Relaxed structures from a DFT study of Sn on Ga's site next to a vacancy of Ga in Ga2O3 (C2/m)

They can include metastable forms and reference structures, such as a clean host or a free molecule. Learned potentials proposed many of the starting structures, and made any amorphous part.

A periodic cell (Ga66O102Sn, net moment 2 μB), relaxed in HSE06:
169
Lattice="-3.3664 -4.563 -11.2802 -1.3865 -12.168 5.6401 -10.8923 6.084 -5.6401" pbc="T T T"
Ga -13.564 -1.416 -15.277
O -13.12 -4.571 -13.488
O -13.133 -1.508 -13.491
O -13.065 1.517 -13.436
Ga -10.185 -3.049 -12.932
Ga -10.199 -0.002 -12.948
O -9.19 -4.562 -12.641
O -9.214 -1.517 -12.65
Ga -13.438 -3.052 -12.351
Ga -13.458 -6.096 -12.321
Ga -13.464 -0.044 -12.282
O -11.549 -6.077 -11.651
O -11.555 -3.034 -11.654
O -11.565 0.024 -11.665
O -5.418 -4.56 -11.467
O -13.588 -7.607 -10.917
O -7.496 -6.092 -10.905
O -13.609 -4.571 -10.921
O -7.498 -3.027 -10.907
O -13.605 -1.522 -10.908
Ga -11.773 -10.65 -10.23
Ga -11.724 -7.605 -10.242
Ga -11.73 -4.565 -10.246
Ga -11.716 -1.521 -10.229
Ga -11.716 1.522 -10.214
Ga -5.688 -6.085 -10.128
Ga -5.689 -3.037 -10.132
O -9.814 -7.613 -9.908
O -3.749 -6.042 -9.94
O -9.824 -4.558 -9.907
O -9.81 -1.506 -9.916
O -9.8 1.521 -9.924
Ga -8.821 -9.134 -9.627
Ga -8.847 -6.083 -9.622
Ga -8.844 -3.038 -9.617
Ga -8.803 0.005 -9.62
O -12.052 -12.168 -9.081
O -12.062 -9.131 -9.085
O -12.049 -6.082 -9.081
O -12.054 -3.039 -9.08
O -12.05 0.004 -9.075
O -12.018 3.066 -9.076
O -5.949 -7.629 -9.04
O -6.053 -4.56 -8.975
O -5.954 -1.495 -9.041
O -8.359 -12.162 -7.855
O -8.377 -6.084 -7.851
O -8.364 -9.13 -7.849
O -8.382 -3.028 -7.843
O -8.374 0.014 -7.839
Ga -5.437 -10.687 -7.298
Ga -11.579 -9.126 -7.321
Ga -5.442 -7.628 -7.282
Ga -11.579 -6.078 -7.317
Ga -5.458 -4.568 -7.263
Ga -11.584 -3.023 -7.31
Ga -5.453 -1.513 -7.28
Ga -11.585 0.045 -7.297
Ga -11.592 3.151 -7.285
O -4.473 -12.224 -7.018
O -10.604 -10.647 -7.013
O -4.461 -9.149 -6.999
O -10.606 -7.606 -7.006
O -4.459 -6.087 -7.016
O -10.608 -4.551 -7.002
O -4.462 -3.045 -7.012
O -10.614 -1.495 -7.014
O -10.618 1.581 -7.023
O -10.51 4.604 -6.981
Ga -8.681 -13.681 -6.689
Ga -8.683 -10.65 -6.69
Ga -8.681 -7.608 -6.697
Ga -8.685 -4.559 -6.694
Ga -8.699 -1.507 -6.684
Ga -8.71 1.536 -6.672
Ga -2.578 -3.009 -6.64
O -6.813 -13.687 -6.006
O -6.788 -10.654 -6.007
O -12.943 -9.142 -6.03
O -6.793 -7.609 -6.002
O -12.93 -6.095 -6.031
O -6.804 -4.56 -5.981
O -6.804 -1.52 -5.998
O -6.798 1.515 -6.004
O -8.848 -12.16 -5.277
O -8.843 -9.125 -5.282
O -8.842 -6.086 -5.299
O -8.854 -3.037 -5.278
O -2.703 -1.503 -5.251
O -8.859 0.008 -5.273
O -8.833 3.042 -5.274
O -2.716 -4.55 -5.249
Ga -6.936 -12.181 -4.608
Ga -6.948 -9.138 -4.597
Ga -13.068 -7.637 -4.64
Ga -6.961 -6.087 -4.586
Ga -6.965 -3.038 -4.583
Ga -6.963 0.005 -4.591
Ga -6.966 3.035 -4.591
O -5.137 -15.25 -4.299
O -5.029 -12.226 -4.257
O -5.033 -9.15 -4.266
O -11.184 -7.6 -4.268
O -5.038 -6.095 -4.278
O -11.188 -4.559 -4.264
O -5.041 -3.04 -4.275
O -11.185 -1.496 -4.281
O -5.043 0.002 -4.267
O -11.173 1.578 -4.262
Ga -4.054 -13.796 -3.995
Ga -4.062 -10.69 -3.983
Ga -10.193 -9.133 -4.001
Ga -4.062 -7.622 -3.97
Ga -10.189 -6.078 -4.017
Ga -4.067 -4.568 -3.964
Ga -10.204 -3.018 -3.999
Ga -4.068 -1.519 -3.959
Ga -10.209 0.041 -3.983
O -7.273 -10.659 -3.441
O -7.264 -7.617 -3.437
O -7.269 -4.561 -3.429
O -7.282 -1.515 -3.431
O -7.287 1.517 -3.425
O -9.593 -6.085 -2.305
O -3.628 -13.712 -2.205
O -3.597 -10.65 -2.205
O -9.692 -9.151 -2.239
O -3.593 -7.606 -2.2
O -3.597 -4.563 -2.199
O -9.698 -3.017 -2.24
O -3.584 -1.515 -2.195
O -3.594 1.523 -2.199
Ga -6.844 -10.65 -1.66
Ga -6.802 -7.607 -1.663
Ga -6.799 -4.562 -1.658
Ga -6.825 -1.512 -1.653
O -5.846 -12.167 -1.356
O -5.836 -9.139 -1.364
O -5.823 -6.087 -1.373
O -5.832 -3.033 -1.372
O -11.897 -4.603 -1.34
Ga -9.958 -4.56 -1.152
Ga -3.93 -12.168 -1.067
Ga -3.931 -9.124 -1.052
Ga -9.957 -7.609 -1.149
Ga -3.873 0.004 -1.051
Ga -3.917 -6.08 -1.034
Ga -3.923 -3.04 -1.038
O -2.042 -9.124 -0.372
O -8.149 -7.619 -0.373
O -2.038 -6.075 -0.359
O -8.151 -4.553 -0.375
O -2.059 -3.038 -0.363
Sn -0.001 0.001 0
O -10.229 -6.086 0.186
O -4.081 -10.67 0.385
O -4.091 -7.612 0.374
O -4.097 -4.568 0.371
Ga -2.182 -10.601 1.002
Ga -2.189 -4.549 1.04
Ga -2.208 -7.593 1.07
O -6.433 -9.129 1.37
O -6.457 -6.083 1.361
Ga -5.447 -10.644 1.667
Ga -5.461 -7.596 1.652
O -2.583 -12.163 2.154
O -2.514 -9.137 2.211
O -2.527 -6.074 2.208
Ga -2.083 -9.229 3.997

A periodic cell (Ga66O102Sn, charge -2), relaxed in HSE06:
169
Lattice="-3.3664 -4.563 -11.2802 -1.3865 -12.168 5.6401 -10.8923 6.084 -5.6401" pbc="T T T"
Ga -13.592 1.513 -15.262
O -13.132 -4.549 -13.521
O -13.135 -1.507 -13.503
O -13.133 1.51 -13.483
Ga -10.194 -3.011 -12.948
Ga -10.197 0.063 -12.93
O -9.225 -4.527 -12.633
O -9.232 -1.479 -12.642
Ga -13.462 -6.088 -12.395
Ga -13.469 -3.027 -12.365
Ga -13.45 0.004 -12.316
O -11.605 -6.079 -11.745
O -11.577 -3.022 -11.684
O -5.383 -4.495 -11.625
O -11.547 0.003 -11.643
O -13.649 -7.614 -10.97
O -7.377 -6.079 -11.034
O -13.648 -4.548 -10.972
O -7.475 -3.036 -10.894
O -13.608 -1.512 -10.924
Ga -11.795 -7.639 -10.333
Ga -11.787 -4.524 -10.344
Ga -11.724 -10.628 -10.206
Ga -5.685 -6.077 -10.206
Ga -5.579 -3.048 -10.235
Ga -11.707 -1.53 -10.222
Ga -11.699 1.528 -10.247
O -9.801 -10.577 -9.886
O -3.708 -6.076 -9.913
O -9.923 -4.589 -9.852
O -9.792 -1.595 -9.896
O -9.782 1.479 -9.918
O -9.927 -7.585 -9.845
Ga -8.808 -9.008 -9.591
Ga -8.807 -3.167 -9.597
Ga -8.816 -0.063 -9.63
O -12.057 -6.079 -9.203
O -12.056 -12.149 -9.062
O -12.132 -9.117 -9.081
O -5.894 -7.623 -9.067
O -5.904 -4.545 -9.051
O -12.127 -3.043 -9.091
O -5.88 -1.51 -9.077
O -12.036 -0.009 -9.077
O -12.012 3.038 -9.098
Sn -10.2 -6.084 -8.46
O -8.344 -0.019 -7.858
O -8.364 -12.159 -7.843
O -8.273 -9.125 -7.829
O -8.268 -3.051 -7.839
O -8.344 -6.089 -7.716
Ga -5.469 -10.654 -7.315
Ga -11.593 -9.001 -7.323
Ga -5.46 -7.606 -7.298
Ga -5.447 -4.559 -7.288
Ga -11.592 -3.159 -7.329
Ga -5.422 -1.513 -7.298
Ga -11.577 -0.056 -7.3
Ga -11.587 3.006 -7.316
O -10.477 -7.579 -7.068
O -10.473 -4.583 -7.075
O -4.48 -12.178 -7.042
O -10.608 -10.573 -7.024
O -4.482 -9.132 -7.017
O -4.476 -6.088 -6.99
O -4.46 -3.045 -7.009
O -10.599 -1.591 -7.035
O -10.586 1.478 -7.029
O -10.605 4.533 -7
Ga -8.701 -13.696 -6.673
Ga -8.693 -10.638 -6.698
Ga -2.543 -3.036 -6.685
Ga -8.676 -1.54 -6.714
Ga -8.68 1.504 -6.695
Ga -8.613 -7.644 -6.576
Ga -8.605 -4.529 -6.587
O -6.801 -13.676 -6.015
O -6.792 -10.656 -5.996
O -12.925 -9.132 -6.026
O -6.779 -1.508 -6.005
O -6.791 1.522 -6.01
O -6.752 -7.62 -5.948
O -13.023 -6.088 -5.886
O -6.751 -4.554 -5.95
O -8.853 -12.17 -5.277
O -2.707 -4.576 -5.265
O -8.817 -3.028 -5.253
O -2.739 -1.588 -5.295
O -8.84 -0.006 -5.291
O -8.856 3.041 -5.27
O -8.823 -9.146 -5.236
O -8.796 -6.089 -5.175
Ga -6.95 -12.172 -4.604
Ga -6.93 -9.141 -4.555
Ga -13.104 -7.559 -4.634
Ga -6.931 -3.02 -4.557
Ga -6.946 0.008 -4.599
Ga -6.968 3.059 -4.585
Ga -6.938 -6.079 -4.525
O -5.048 -15.207 -4.271
O -5.031 -12.163 -4.29
O -5.025 -9.119 -4.263
O -11.176 -7.641 -4.287
O -11.18 -4.571 -4.296
O -5.039 -3.036 -4.264
O -11.174 -1.524 -4.297
O -5.043 0.03 -4.28
O -11.182 1.519 -4.286
O -5.027 -6.073 -4.238
Ga -4.061 -13.693 -3.992
Ga -4.048 -10.645 -3.982
Ga -10.206 -9.157 -3.972
Ga -4.039 -7.597 -3.965
Ga -10.228 -6.104 -4.008
Ga -4.04 -4.544 -3.956
Ga -10.211 -3.055 -4.007
Ga -4.053 -1.5 -4.007
Ga -10.198 0.003 -4.015
Ga -10.236 3.062 -4.001
O -7.265 -10.661 -3.417
O -7.268 -7.619 -3.399
O -7.275 -4.544 -3.402
O -7.264 -1.498 -3.423
O -7.296 1.536 -3.44
O -3.577 -1.508 -2.262
O -3.603 -13.707 -2.229
O -3.613 -10.629 -2.213
O -9.738 -9.141 -2.199
O -3.619 -7.592 -2.186
O -9.77 -6.107 -2.217
O -3.616 -4.541 -2.179
O -9.759 -3.061 -2.238
O -3.635 1.525 -2.182
Ga -6.798 -10.666 -1.638
Ga -6.836 -7.608 -1.625
Ga -6.823 -4.549 -1.633
Ga -6.805 -1.5 -1.632
O -5.799 -12.175 -1.366
O -5.852 -9.124 -1.353
O -11.995 -4.569 -1.376
O -5.86 -6.081 -1.343
O -5.853 -3.034 -1.344
Ga -3.822 -12.175 -1.073
Ga -10.103 -4.585 -1.083
Ga -3.933 -9.128 -1.027
Ga -10.088 -7.613 -1.041
Ga -3.939 -6.061 -1.026
Ga -3.924 -2.975 -1.005
Ga -3.93 -0.046 -1.006
O -2.033 -9.129 -0.386
O -2.038 -6.104 -0.373
O -8.217 -4.577 -0.387
O -2.005 -3.116 -0.375
O -8.194 -7.599 -0.348
O -4.136 -10.573 0.375
O -4.104 -7.585 0.373
O -10.255 -6.097 0.366
O -4.108 -4.56 0.386
Ga -2.217 -10.713 1.005
Ga -2.202 -7.628 1.026
Ga -2.208 -4.561 1.027
O -6.447 -9.083 1.389
Ga -5.447 -10.61 1.677
Ga -5.457 -7.549 1.66
O -2.525 -9.148 2.179
O -2.522 -6.097 2.186
O -2.564 -12.18 2.262
Ga -2.089 -12.189 4.008
Ga -2.101 -9.145 3.956

A periodic cell (Ga66O102Sn, net moment 2 μB), relaxed in DD-r2SCAN (26.5% exact exchange):
169
Lattice="-3.3153 -4.5262 -11.2031 -1.3831 -12.0698 5.6015 -10.7797 6.0349 -5.6015" pbc="T T T"
Ga -13.404 -1.403 -15.17
O -12.965 -4.535 -13.396
O -12.976 -1.498 -13.398
O -12.915 1.506 -13.357
Ga -10.084 -0.003 -12.857
Ga -10.071 -3.027 -12.843
O -9.077 -4.527 -12.557
O -9.103 -1.506 -12.564
Ga -13.288 -3.029 -12.263
Ga -13.308 -6.047 -12.235
Ga -13.315 -0.044 -12.201
O -11.418 -6.029 -11.567
O -11.423 -3.011 -11.57
O -11.435 0.024 -11.583
O -5.348 -4.524 -11.395
O -13.443 -7.548 -10.846
O -7.409 -6.045 -10.835
O -13.464 -4.535 -10.849
O -7.412 -3.002 -10.836
O -13.461 -1.512 -10.838
Ga -11.649 -10.564 -10.157
Ga -11.596 -7.544 -10.171
Ga -11.603 -4.529 -10.174
Ga -11.59 -1.51 -10.16
Ga -5.619 -6.04 -10.062
Ga -5.62 -3.009 -10.065
Ga -11.59 1.508 -10.148
O -3.698 -5.995 -9.87
O -9.693 1.508 -9.854
O -9.706 -7.551 -9.836
O -9.716 -4.522 -9.836
O -9.703 -1.494 -9.846
Ga -8.717 -9.061 -9.561
Ga -8.742 -6.034 -9.555
Ga -8.74 -3.013 -9.551
Ga -8.698 0.004 -9.554
O -11.929 -12.072 -9.016
O -11.938 -9.055 -9.019
O -5.886 -7.569 -8.978
O -11.928 -6.034 -9.016
O -11.933 -3.015 -9.017
O -5.891 -1.482 -8.979
O -11.93 0.003 -9.014
O -11.901 3.038 -9.015
O -5.986 -4.524 -8.92
O -8.259 -12.065 -7.802
O -8.265 -9.057 -7.796
O -8.277 -6.036 -7.796
O -8.282 -3.004 -7.79
O -8.274 0.013 -7.786
Ga -11.46 -9.052 -7.269
Ga -11.463 -6.029 -7.263
Ga -11.468 -2.998 -7.26
Ga -5.378 -10.603 -7.248
Ga -5.383 -7.568 -7.232
Ga -5.398 -4.531 -7.217
Ga -5.395 -1.501 -7.23
Ga -11.468 0.045 -7.249
Ga -11.477 3.127 -7.239
O -4.418 -12.128 -6.972
O -10.488 -10.562 -6.965
O -4.405 -9.077 -6.954
O -10.491 -7.544 -6.957
O -4.404 -6.039 -6.973
O -10.495 -4.514 -6.955
O -4.406 -3.02 -6.968
O -10.5 -1.482 -6.969
O -10.505 1.569 -6.978
O -10.398 4.565 -6.935
Ga -8.586 -13.572 -6.643
Ga -8.587 -10.565 -6.643
Ga -8.586 -7.547 -6.649
Ga -8.59 -4.522 -6.647
Ga -2.541 -2.984 -6.597
Ga -8.604 -1.496 -6.637
Ga -8.615 1.522 -6.626
O -6.736 -13.58 -5.96
O -6.71 -10.569 -5.962
O -12.81 -9.07 -5.986
O -6.716 -7.548 -5.957
O -12.794 -6.046 -5.978
O -6.728 -1.508 -5.954
O -6.722 1.501 -5.958
O -6.727 -4.524 -5.94
O -8.752 -6.037 -5.263
O -8.757 -12.063 -5.244
O -8.752 -9.053 -5.249
O -2.686 -4.515 -5.224
O -8.763 -3.013 -5.245
O -2.67 -1.491 -5.216
O -8.769 0.008 -5.241
O -8.744 3.018 -5.242
Ga -6.864 -12.083 -4.576
Ga -6.875 -9.065 -4.565
Ga -12.939 -7.577 -4.605
Ga -6.889 -6.039 -4.555
Ga -6.894 -3.014 -4.553
Ga -6.892 0.004 -4.559
Ga -6.893 3.011 -4.559
O -5.081 -15.127 -4.267
O -4.975 -12.13 -4.224
O -4.979 -9.079 -4.233
O -11.073 -7.541 -4.234
O -4.985 -6.048 -4.247
O -11.076 -4.523 -4.229
O -4.988 -3.018 -4.246
O -11.074 -1.484 -4.249
O -4.991 0.001 -4.237
O -11.062 1.566 -4.23
Ga -4.002 -13.688 -3.963
Ga -4.011 -10.607 -3.953
Ga -10.085 -9.061 -3.972
Ga -10.081 -6.03 -3.985
Ga -10.097 -2.993 -3.97
Ga -10.102 0.041 -3.954
Ga -4.011 -7.563 -3.943
Ga -4.017 -4.533 -3.939
Ga -4.02 -1.509 -3.933
O -7.206 -10.575 -3.417
O -7.197 -7.557 -3.412
O -7.203 -4.526 -3.406
O -7.215 -1.504 -3.406
O -7.221 1.504 -3.4
O -9.494 -6.037 -2.282
O -3.579 -13.599 -2.187
O -3.549 -10.565 -2.188
O -9.589 -9.079 -2.224
O -3.547 -7.546 -2.185
O -3.551 -4.527 -2.187
O -9.594 -2.992 -2.224
O -3.542 -1.506 -2.183
O -3.551 1.511 -2.186
Ga -6.74 -7.548 -1.651
Ga -6.782 -10.565 -1.648
Ga -6.738 -4.527 -1.647
Ga -6.762 -1.5 -1.641
O -5.776 -9.068 -1.357
O -5.763 -6.04 -1.366
O -5.774 -3.01 -1.366
O -5.787 -12.069 -1.348
O -11.781 -4.566 -1.332
Ga -3.89 -12.069 -1.054
Ga -9.86 -7.552 -1.137
Ga -9.86 -4.521 -1.14
Ga -3.889 -9.052 -1.042
Ga -3.876 -6.032 -1.028
Ga -3.884 -3.017 -1.031
Ga -3.83 0.003 -1.046
O -2.019 -9.05 -0.364
O -8.068 -7.559 -0.366
O -2.015 -6.026 -0.354
O -8.07 -4.516 -0.367
O -2.037 -3.013 -0.357
Sn -0.001 0 0
O -10.131 -6.038 0.193
O -4.044 -10.585 0.381
O -4.056 -7.551 0.368
O -4.062 -4.533 0.364
Ga -2.164 -10.517 0.999
Ga -2.172 -4.514 1.033
Ga -2.191 -7.533 1.061
O -6.377 -9.055 1.362
O -6.402 -6.034 1.355
Ga -5.409 -7.534 1.641
Ga -5.395 -10.558 1.655
O -2.563 -12.067 2.156
O -2.503 -9.063 2.196
O -2.514 -6.026 2.193
Ga -2.076 -9.158 3.968

A periodic cell (Ga66O102Sn, charge -2), relaxed in DD-r2SCAN (26.5% exact exchange):
169
Lattice="-3.3153 -4.5262 -11.2031 -1.3831 -12.0698 5.6015 -10.7797 6.0349 -5.6015" pbc="T T T"
Ga -13.434 1.501 -15.159
O -12.977 -4.513 -13.428
O -12.98 -1.495 -13.413
O -12.978 1.497 -13.393
Ga -10.08 -2.984 -12.859
Ga -10.083 0.066 -12.843
O -9.113 -4.487 -12.551
O -9.12 -1.464 -12.558
Ga -13.315 -6.04 -12.309
Ga -13.32 -3.003 -12.281
Ga -13.299 0.003 -12.233
O -11.472 -6.031 -11.657
O -11.445 -2.998 -11.6
O -11.415 0.001 -11.56
O -5.312 -4.462 -11.542
O -7.299 -6.03 -10.954
O -13.505 -7.553 -10.9
O -13.504 -4.512 -10.902
O -13.462 -1.501 -10.854
O -7.386 -3.009 -10.823
Ga -11.67 -7.577 -10.263
Ga -11.662 -4.489 -10.274
Ga -5.509 -3.022 -10.164
Ga -11.579 -1.519 -10.154
Ga -11.573 1.514 -10.176
Ga -11.597 -10.542 -10.138
Ga -5.618 -6.028 -10.134
O -9.692 -10.489 -9.815
O -9.818 -7.525 -9.776
O -3.661 -6.027 -9.844
O -9.814 -4.552 -9.783
O -9.683 -1.586 -9.825
O -9.675 1.464 -9.847
Ga -8.712 -0.066 -9.562
Ga -8.701 -8.933 -9.526
Ga -8.7 -3.145 -9.532
O -11.938 -6.03 -9.138
O -11.932 -12.051 -9.001
O -12.008 -9.043 -9.019
O -5.83 -7.563 -9.003
O -5.839 -4.507 -8.987
O -12.004 -3.02 -9.029
O -5.816 -1.497 -9.012
O -11.914 -0.01 -9.015
O -11.892 3.012 -9.035
Sn -10.089 -6.035 -8.402
O -8.264 -12.06 -7.789
O -8.174 -9.05 -7.775
O -8.169 -3.027 -7.784
O -8.246 -0.019 -7.803
O -8.24 -6.039 -7.666
Ga -5.411 -10.569 -7.265
Ga -11.478 -8.924 -7.272
Ga -11.477 -3.137 -7.278
Ga -11.46 -0.057 -7.25
Ga -11.472 2.981 -7.266
Ga -5.401 -7.545 -7.248
Ga -5.387 -4.522 -7.238
Ga -5.361 -1.501 -7.247
O -4.426 -12.082 -6.997
O -10.495 -10.484 -6.978
O -4.426 -9.06 -6.972
O -10.364 -7.518 -7.02
O -10.359 -4.545 -7.027
O -4.403 -3.021 -6.961
O -10.486 -1.581 -6.988
O -10.474 1.466 -6.982
O -10.491 4.496 -6.956
O -4.419 -6.04 -6.944
Ga -8.581 -1.528 -6.665
Ga -8.605 -13.584 -6.627
Ga -8.599 -10.551 -6.649
Ga -2.506 -3.013 -6.639
Ga -8.585 1.492 -6.648
Ga -8.516 -7.581 -6.53
Ga -8.507 -4.493 -6.54
O -6.724 -13.565 -5.969
O -12.791 -9.061 -5.981
O -6.701 -1.496 -5.959
O -6.713 1.51 -5.964
O -6.715 -10.569 -5.95
O -6.674 -7.558 -5.902
O -6.672 -4.517 -5.903
O -12.879 -6.04 -5.849
O -2.703 -1.573 -5.262
O -8.749 -0.007 -5.258
O -8.763 -12.07 -5.244
O -8.732 -9.072 -5.203
O -2.674 -4.54 -5.234
O -8.725 -3.002 -5.219
O -8.766 3.016 -5.238
O -8.705 -6.039 -5.146
Ga -6.879 -12.073 -4.571
Ga -12.971 -7.5 -4.605
Ga -6.874 0.008 -4.565
Ga -6.895 3.034 -4.555
Ga -6.858 -9.067 -4.523
Ga -6.863 -6.03 -4.495
Ga -6.857 -2.994 -4.524
O -4.979 -12.065 -4.258
O -11.065 -7.583 -4.253
O -11.069 -4.532 -4.262
O -11.064 -1.511 -4.264
O -11.071 1.506 -4.255
O -4.995 -15.083 -4.241
O -4.972 -9.045 -4.231
O -4.972 -6.023 -4.205
O -4.983 -3.008 -4.23
O -4.988 0.03 -4.246
Ga -4.011 -13.582 -3.964
Ga -3.997 -10.56 -3.954
Ga -10.123 -6.056 -3.983
Ga -10.102 -3.03 -3.979
Ga -3.999 -1.486 -3.977
Ga -10.09 0.002 -3.987
Ga -10.129 3.037 -3.975
Ga -10.097 -9.086 -3.944
Ga -3.987 -7.536 -3.938
Ga -3.988 -4.505 -3.928
O -7.198 -10.575 -3.391
O -7.201 -7.557 -3.375
O -7.207 -4.507 -3.378
O -7.197 -1.485 -3.396
O -7.229 1.524 -3.416
O -3.559 -13.598 -2.215
O -3.569 -10.542 -2.199
O -9.633 -9.068 -2.185
O -3.572 -7.53 -2.172
O -9.666 -6.059 -2.205
O -3.568 -4.504 -2.163
O -9.655 -3.037 -2.223
O -3.531 -1.496 -2.242
O -3.587 1.514 -2.167
Ga -6.733 -10.581 -1.625
Ga -6.773 -7.546 -1.614
Ga -6.761 -4.514 -1.621
Ga -6.74 -1.487 -1.618
O -5.737 -12.078 -1.358
O -11.88 -4.535 -1.371
O -5.792 -9.049 -1.346
O -5.799 -6.032 -1.336
O -5.793 -3.011 -1.339
Ga -3.78 -12.077 -1.068
Ga -10.005 -4.55 -1.077
Ga -3.893 -9.054 -1.02
Ga -9.989 -7.552 -1.035
Ga -3.898 -6.012 -1.019
Ga -3.886 -2.952 -0.994
Ga -3.891 -0.044 -0.995
O -2.011 -9.055 -0.379
O -2.015 -6.054 -0.366
O -8.137 -4.541 -0.381
O -1.986 -3.086 -0.367
O -8.113 -7.537 -0.343
O -4.097 -10.492 0.367
O -4.068 -7.525 0.367
O -10.162 -6.048 0.358
O -4.071 -4.524 0.38
Ga -2.196 -10.626 0.995
Ga -2.185 -7.566 1.02
Ga -2.19 -4.525 1.021
O -6.388 -9.01 1.382
Ga -5.403 -7.487 1.649
Ga -5.39 -10.525 1.666
O -2.552 -12.083 2.242
O -2.514 -9.075 2.164
O -2.511 -6.049 2.173
Ga -2.095 -9.073 3.929
Ga -2.084 -12.093 3.978

A periodic cell (Ga66O102Sn, net moment 2 μB), relaxed in r2SCAN:
169
Lattice="-3.3555 -4.5596 -11.2827 -1.3864 -12.1589 5.6413 -10.8701 6.0794 -5.6413" pbc="T T T"
Ga -13.526 -1.415 -15.277
O -13.074 -4.568 -13.49
O -13.084 -1.509 -13.495
O -13.026 1.515 -13.45
Ga -10.179 -0.001 -12.954
Ga -10.167 -3.048 -12.938
O -9.19 -1.516 -12.657
O -9.166 -4.56 -12.649
Ga -13.408 -3.048 -12.352
Ga -13.427 -6.091 -12.324
Ga -13.433 -0.036 -12.298
O -11.536 0.027 -11.665
O -11.521 -6.074 -11.647
O -11.527 -3.032 -11.649
O -5.406 -4.557 -11.471
O -13.562 -7.607 -10.927
O -7.482 -6.088 -10.914
O -13.584 -4.568 -10.928
O -7.485 -3.025 -10.915
O -13.579 -1.521 -10.92
Ga -11.748 -10.642 -10.229
Ga -11.698 -7.601 -10.243
Ga -11.707 -4.562 -10.246
Ga -11.695 -1.521 -10.231
Ga -11.694 1.522 -10.219
Ga -5.677 -6.084 -10.13
Ga -5.678 -3.032 -10.133
O -9.794 -7.608 -9.904
O -3.737 -6.036 -9.927
O -9.805 -4.556 -9.904
O -9.793 -1.505 -9.915
O -9.781 1.518 -9.922
Ga -8.795 -9.128 -9.626
Ga -8.823 -6.079 -9.62
Ga -8.822 -3.036 -9.616
Ga -8.779 0.004 -9.62
O -12.042 -12.161 -9.083
O -12.051 -9.123 -9.085
O -12.042 -6.08 -9.081
O -12.047 -3.037 -9.081
O -12.042 0.004 -9.079
O -12.012 3.062 -9.078
O -5.953 -7.626 -9.042
O -6.055 -4.557 -8.98
O -5.957 -1.492 -9.042
O -8.322 -12.155 -7.856
O -8.327 -9.125 -7.851
O -8.342 -6.081 -7.852
O -8.348 -3.026 -7.845
O -8.34 0.013 -7.841
Ga -5.429 -10.681 -7.302
Ga -11.559 -9.12 -7.323
Ga -5.435 -7.624 -7.286
Ga -11.561 -6.074 -7.319
Ga -5.448 -4.564 -7.269
Ga -11.567 -3.022 -7.312
Ga -5.445 -1.511 -7.283
Ga -11.566 0.045 -7.303
Ga -11.575 3.148 -7.291
O -4.461 -12.217 -7.023
O -10.577 -10.64 -7.018
O -4.449 -9.144 -7.006
O -10.581 -7.601 -7.01
O -4.449 -6.084 -7.023
O -10.584 -4.548 -7.008
O -4.45 -3.042 -7.018
O -10.591 -1.495 -7.02
O -10.595 1.58 -7.03
O -10.489 4.603 -6.998
Ga -8.662 -13.672 -6.69
Ga -8.662 -10.643 -6.692
Ga -8.662 -7.603 -6.698
Ga -8.666 -4.556 -6.696
Ga -2.565 -3.016 -6.654
Ga -8.68 -1.508 -6.686
Ga -8.691 1.533 -6.675
O -6.795 -13.683 -5.998
O -6.769 -10.648 -6.001
O -12.915 -9.138 -6.025
O -6.775 -7.604 -5.997
O -12.9 -6.091 -6.023
O -6.787 -4.557 -5.978
O -6.787 -1.519 -5.993
O -6.782 1.514 -5.999
O -8.832 -12.153 -5.283
O -8.826 -9.12 -5.288
O -8.827 -6.082 -5.303
O -2.714 -4.548 -5.258
O -8.838 -3.035 -5.285
O -2.699 -1.501 -5.257
O -8.844 0.008 -5.28
O -8.819 3.043 -5.284
Ga -6.922 -12.172 -4.607
Ga -6.933 -9.132 -4.596
Ga -13.048 -7.623 -4.628
Ga -6.948 -6.083 -4.586
Ga -6.952 -3.036 -4.584
Ga -6.951 0.004 -4.59
Ga -6.951 3.033 -4.592
O -5.124 -15.242 -4.284
O -5.018 -12.219 -4.252
O -5.023 -9.144 -4.261
O -11.164 -7.597 -4.264
O -5.029 -6.091 -4.274
O -11.165 -4.555 -4.259
O -5.032 -3.038 -4.271
O -11.164 -1.495 -4.276
O -5.036 0.001 -4.263
O -11.153 1.578 -4.258
Ga -4.038 -13.788 -3.991
Ga -4.048 -10.684 -3.979
Ga -10.169 -9.128 -3.999
Ga -4.046 -7.617 -3.97
Ga -10.165 -6.075 -4.013
Ga -4.053 -4.565 -3.963
Ga -10.179 -3.015 -3.996
Ga -4.054 -1.519 -3.959
Ga -10.185 0.042 -3.98
O -7.274 -10.652 -3.441
O -7.265 -7.613 -3.437
O -7.272 -4.558 -3.43
O -7.286 -1.515 -3.431
O -7.291 1.516 -3.426
O -9.558 -6.082 -2.302
O -3.601 -13.701 -2.204
O -3.572 -10.643 -2.203
O -9.657 -9.147 -2.24
O -3.566 -7.602 -2.201
O -3.571 -4.559 -2.2
O -9.661 -3.013 -2.24
O -3.562 -1.516 -2.196
O -3.572 1.522 -2.199
Ga -6.835 -10.643 -1.662
Ga -6.791 -7.603 -1.665
Ga -6.79 -4.56 -1.662
Ga -6.818 -1.511 -1.656
O -5.833 -12.158 -1.36
O -5.821 -9.134 -1.367
O -5.808 -6.083 -1.378
O -11.876 -4.604 -1.355
O -5.82 -3.031 -1.377
Ga -9.936 -4.555 -1.152
Ga -3.92 -12.161 -1.063
Ga -3.918 -9.119 -1.051
Ga -9.935 -7.607 -1.149
Ga -3.866 0.003 -1.053
Ga -3.906 -6.077 -1.036
Ga -3.915 -3.038 -1.039
O -2.035 -9.118 -0.362
O -8.128 -7.614 -0.367
O -2.03 -6.071 -0.354
O -8.131 -4.551 -0.368
O -2.052 -3.032 -0.355
Sn -0.001 0 0
O -10.207 -6.082 0.189
O -4.077 -10.666 0.383
O -4.087 -7.607 0.368
O -4.092 -4.565 0.365
Ga -2.181 -10.604 1.016
Ga -2.186 -4.548 1.042
Ga -2.206 -7.591 1.07
O -6.423 -9.123 1.375
O -6.447 -6.08 1.367
Ga -5.435 -10.638 1.672
Ga -5.446 -7.591 1.656
O -2.588 -12.154 2.168
O -2.529 -9.131 2.213
O -2.54 -6.072 2.208
Ga -2.088 -9.224 3.995
